Relaxed structures from a DFT study of the reaction N-H* + Zr(NEtMe)4 → N-Zr(NEtMe)3* + HNEtMe (first ligand exchange) on β-Si3N4(0001) with 6.0 NH2 and 6.0 NH per nm²

They can include metastable forms and reference structures, such as a clean host or a free molecule. Learned potentials proposed many of the starting structures, and made any amorphous part.

A slab (C9H68N72Si45Zr), relaxed in r2SCAN+rVV10 with the first 60 atoms held:
195
Lattice="13.1581 0 0 -6.5791 11.3953 0 0 0 30" pbc="T T F"
H 10.907 0.976 6
H 6.859 1.361 6
H 1.971 1.461 6
H 4.328 4.775 6
H 0.28 5.159 6
H 8.55 5.26 6
H -2.251 8.573 6
H 6.859 8.958 6
H 1.971 9.058 6
H 4.546 1.866 6.36
H -0.657 2.727 6.36
H 9.268 3.005 6.359
H -2.033 5.664 6.36
H 5.922 6.525 6.36
H 2.69 6.803 6.359
H 4.546 9.463 6.36
H -0.657 10.323 6.36
H -3.89 10.602 6.359
N 8.772 0 7.197
Si 10.487 0.212 7.197
Si 7.731 1.378 7.197
Si 1.52 2.207 7.197
N -0.203 2.392 7.197
N 4.609 2.426 7.197
N 8.752 2.779 7.197
N 2.193 3.798 7.197
Si 3.908 4.011 7.197
Si 1.152 5.177 7.197
Si 8.099 6.006 7.197
N -1.97 6.225 7.197
N 6.376 6.19 7.197
N 2.173 6.577 7.197
N -4.386 7.597 7.197
Si -2.672 7.809 7.197
Si 7.731 8.975 7.197
Si 1.52 9.804 7.197
N -0.203 9.989 7.197
N 4.609 10.023 7.197
N -4.406 10.375 7.197
N 4.386 0 8.649
N 10.985 1.02 8.649
N 1.97 1.372 8.649
N 6.782 1.406 8.649
Si 5.059 1.591 8.649
Si -1.152 2.42 8.649
Si 9.251 3.586 8.649
N -2.193 3.798 8.649
N 4.406 4.818 8.649
N 0.203 5.205 8.649
N 8.549 5.171 8.649
Si -1.52 5.39 8.649
Si 5.427 6.218 8.649
Si 2.672 7.384 8.649
N 4.386 7.597 8.649
N -2.173 8.617 8.649
N 1.97 8.969 8.649
N 6.782 9.003 8.649
Si 5.059 9.188 8.649
Si -1.152 10.017 8.649
Si -3.908 11.183 8.649
Si 10.491 0.2 10.102
Si 7.739 1.389 10.101
Si 1.504 2.208 10.102
N -0.22 2.39 10.096
N 4.615 2.413 10.093
N 8.763 2.79 10.093
N 2.191 3.799 10.131
Si 3.912 3.998 10.1
Si 1.159 5.191 10.101
Si 8.085 6.006 10.102
N -1.963 6.21 10.095
N 6.36 6.19 10.095
N 2.18 6.594 10.098
N -4.386 7.597 10.131
Si -2.665 7.797 10.1
Si 7.738 8.987 10.098
Si 1.507 9.801 10.113
N -0.218 9.986 10.095
N 4.615 10.008 10.096
N -4.399 10.388 10.093
N 2.193 11.392 10.133
N 6.797 1.423 11.549
N 4.386 0.001 11.643
N 10.988 0.999 11.559
N 1.951 1.375 11.555
Si 5.079 1.587 11.553
Si -1.165 2.404 11.558
Si 9.245 3.598 11.556
N 4.408 4.802 11.554
N 0.215 5.223 11.556
N 8.53 5.172 11.555
Si -1.505 5.383 11.557
Si 5.414 6.205 11.555
Si 2.663 7.403 11.563
N -2.166 8.598 11.553
N 1.942 8.972 11.581
N 6.791 9.015 11.55
Si 5.071 9.182 11.556
Si -1.163 10.007 11.554
Si -3.91 11.2 11.552
N 10.965 3.796 11.65
N 4.384 7.596 11.653
N -0.155 2.42 12.938
N 4.558 2.453 12.929
N 8.747 2.727 12.938
N -2.019 6.248 12.94
N 6.418 6.213 12.939
N 2.188 6.515 12.95
N -0.17 10.033 12.943
N 4.552 10.047 12.939
N -4.402 10.319 12.931
Si 10.464 0.227 13.023
Si 7.713 1.367 13.024
Si 1.539 2.206 13.019
Si 3.897 4.021 13.014
Si 1.144 5.156 13.016
Si 8.112 5.999 13.019
Si -2.688 7.819 13.009
Si 7.729 8.955 13.002
Si 1.525 9.804 13.064
N 8.763 0.003 13.194
N 2.193 3.796 13.181
N 8.769 7.589 13.176
H 4.161 1.82 13.621
H 9.499 2.686 13.624
H -0.492 3.1 13.619
H -2.442 5.615 13.619
H 2.969 6.418 13.6
H 6.076 6.885 13.625
H 4.175 9.414 13.641
H -3.645 10.266 13.612
H -0.504 10.747 13.591
N 10.926 1.126 14.421
N 6.709 1.299 14.405
N 2.098 1.373 14.429
N 4.332 4.921 14.428
N 0.138 5.077 14.418
N 8.671 5.173 14.431
H 1.868 7.975 14.374
N -2.252 8.742 14.404
N 6.728 8.903 14.411
H 11.905 1.345 14.537
H -0.525 5.828 14.541
H -1.279 9.004 14.475
N 1.958 8.985 14.523
H 6.112 9.696 14.533
H 1.785 0.421 14.556
H 6.036 2.023 14.596
H 8.356 4.224 14.572
H 5.313 5.108 14.576
H 7.048 0.806 15.224
H 10.497 0.832 15.287
H 2.014 1.905 15.284
H 3.883 4.6 15.274
H 0.663 4.917 15.268
H 8.609 5.714 15.283
H -2.627 8.403 15.279
H 7.252 8.725 15.258
H -0.575 7.624 16.193
H 8.823 1.876 16.255
H 5.098 8.845 16.263
H 5.198 0.076 16.431
H 5.745 11.241 16.541
Zr 1.861 9.449 16.551
H -0.954 9.772 16.57
H -0.169 6.126 17.001
C -0.775 10.757 17.01
N 0.639 11.096 16.977
H 3.268 6.104 17.095
C -0.201 7.214 17.136
H 7.029 10.186 17.147
C 5.041 9.314 17.247
C 8.799 1.588 17.308
H 1.828 5.094 17.292
C 5.996 10.505 17.309
H 6.664 1.676 17.377
H 9.623 0.895 17.493
N 1.102 7.761 17.465
N 3.657 9.652 17.506
C 7.458 0.965 17.656
C 2.527 5.751 17.816
H 8.974 2.484 17.907
H -0.948 7.422 17.918
H 5.37 8.555 17.977
H -1.171 10.727 18.036
H 5.957 10.998 18.282
C 1.807 6.944 18.443
H 3.036 5.153 18.577
H 7.37 0.84 18.75
C 3.406 10.05 18.882
H 2.547 7.558 18.962
H 2.327 10.154 19.065
H 3.858 11.015 19.146
H 1.103 6.59 19.211
H 3.784 9.299 19.592
